Relaxed structures from a DFT study of gaseous LaCl3(NHMe2); name: trichloro(dimethylamine)lanthanum

They can include metastable forms and fragments. An ion may have rearranged or come apart. Learned potentials proposed many of the starting structures.

The neutral form of LaCl3(NHMe2) (2 C, 3 Cl, 7 H, 1 La and 1 N atoms, singlet), relaxed in ωB97X-D3(BJ):
14
pbc="F F F"
La -0.67 0.957 1.837
Cl -2.11 -1.238 2.027
Cl -1.698 3.107 0.737
Cl 1.675 1.093 3.016
C -0.709 0.034 -1.369
N 0.377 0.215 -0.386
C 1.136 -1.025 -0.132
H -0.331 -0.359 -2.328
H -1.21 0.997 -1.541
H -1.442 -0.68 -0.962
H 1.015 0.929 -0.728
H 1.551 -1.448 -1.063
H 0.462 -1.769 0.32
H 1.954 -0.814 0.571

The cation of LaCl3(NHMe2) (2 C, 3 Cl, 7 H, 1 La and 1 N atoms, charge +1, doublet), relaxed in ωB97X-D3(BJ):
14
pbc="F F F"
La -1.111 1.634 2.727
Cl -1.723 -0.784 2.099
Cl -1.687 2.717 0.477
Cl 1.42 1.414 2.212
C -0.624 -0.023 -1.481
N 0.469 -0.03 -0.557
C 1.214 -1.197 -0.197
H -0.471 -0.785 -2.257
H -0.754 0.985 -1.898
H -1.542 -0.269 -0.907
H 0.648 0.81 0.005
H 1.212 -1.925 -1.019
H 0.717 -1.642 0.691
H 2.23 -0.905 0.104

The anion of LaCl3(NHMe2) (2 C, 3 Cl, 7 H, 1 La and 1 N atoms, charge -1, doublet), relaxed in ωB97X-D3(BJ):
14
pbc="F F F"
La -0.534 1.069 1.954
Cl -1.233 -1.57 2.037
Cl 0.103 3.156 0.268
Cl 0.382 1.73 4.393
C -0.984 -0.023 -1.164
N 0.279 0.099 -0.439
C 1.129 -1.08 -0.556
H -0.839 -0.199 -2.248
H -1.564 0.907 -1.043
H -1.561 -0.858 -0.739
H 0.761 0.937 -0.751
H 1.354 -1.337 -1.611
H 0.627 -1.931 -0.075
H 2.077 -0.901 -0.025

The neutral form of LaCl2(NHMe2) (2 C, 2 Cl, 7 H, 1 La and 1 N atoms, doublet), relaxed in ωB97X-D3(BJ):
13
pbc="F F F"
La 0.369 -1.603 1.599
Cl 0.069 -3.737 0.097
Cl -1.118 -0.719 3.574
C -0.43 1.372 0.304
N 0.587 0.376 -0.082
C 0.335 -0.217 -1.408
H -0.54 2.166 -0.455
H -0.16 1.826 1.269
H -1.403 0.871 0.427
H 1.5 0.82 -0.086
H 1.151 -0.906 -1.669
H -0.599 -0.8 -1.376
H 0.241 0.551 -2.195

The cation of LaCl2(NHMe2) (2 C, 2 Cl, 7 H, 1 La and 1 N atoms, charge +1, singlet), relaxed in ωB97X-D3(BJ):
13
pbc="F F F"
La 0.013 -1.281 1.854
Cl -2.069 -2.314 0.837
Cl -0.459 0.442 3.645
C -0.485 1.121 -0.048
N 0.703 0.229 -0.059
C 0.777 -0.595 -1.289
H -0.56 1.71 -0.975
H -0.429 1.803 0.812
H -1.404 0.513 0.03
H 1.537 0.806 0.004
H 1.701 -1.194 -1.283
H -0.095 -1.267 -1.332
H 0.77 0.028 -2.197

The anion of LaCl2(NHMe2) (2 C, 2 Cl, 7 H, 1 La and 1 N atoms, charge -1, singlet), relaxed in ωB97X-D3(BJ):
13
pbc="F F F"
La 0.266 -1.162 2.117
Cl -1.64 -2.151 0.488
Cl 0.543 -2.612 4.345
C -0.83 1.277 -0.252
N 0.397 0.503 -0.06
C 0.817 -0.199 -1.273
H -0.735 2.017 -1.072
H -1.078 1.804 0.683
H -1.654 0.587 -0.484
H 1.143 1.121 0.249
H 1.759 -0.735 -1.075
H 0.051 -0.942 -1.539
H 0.963 0.492 -2.128
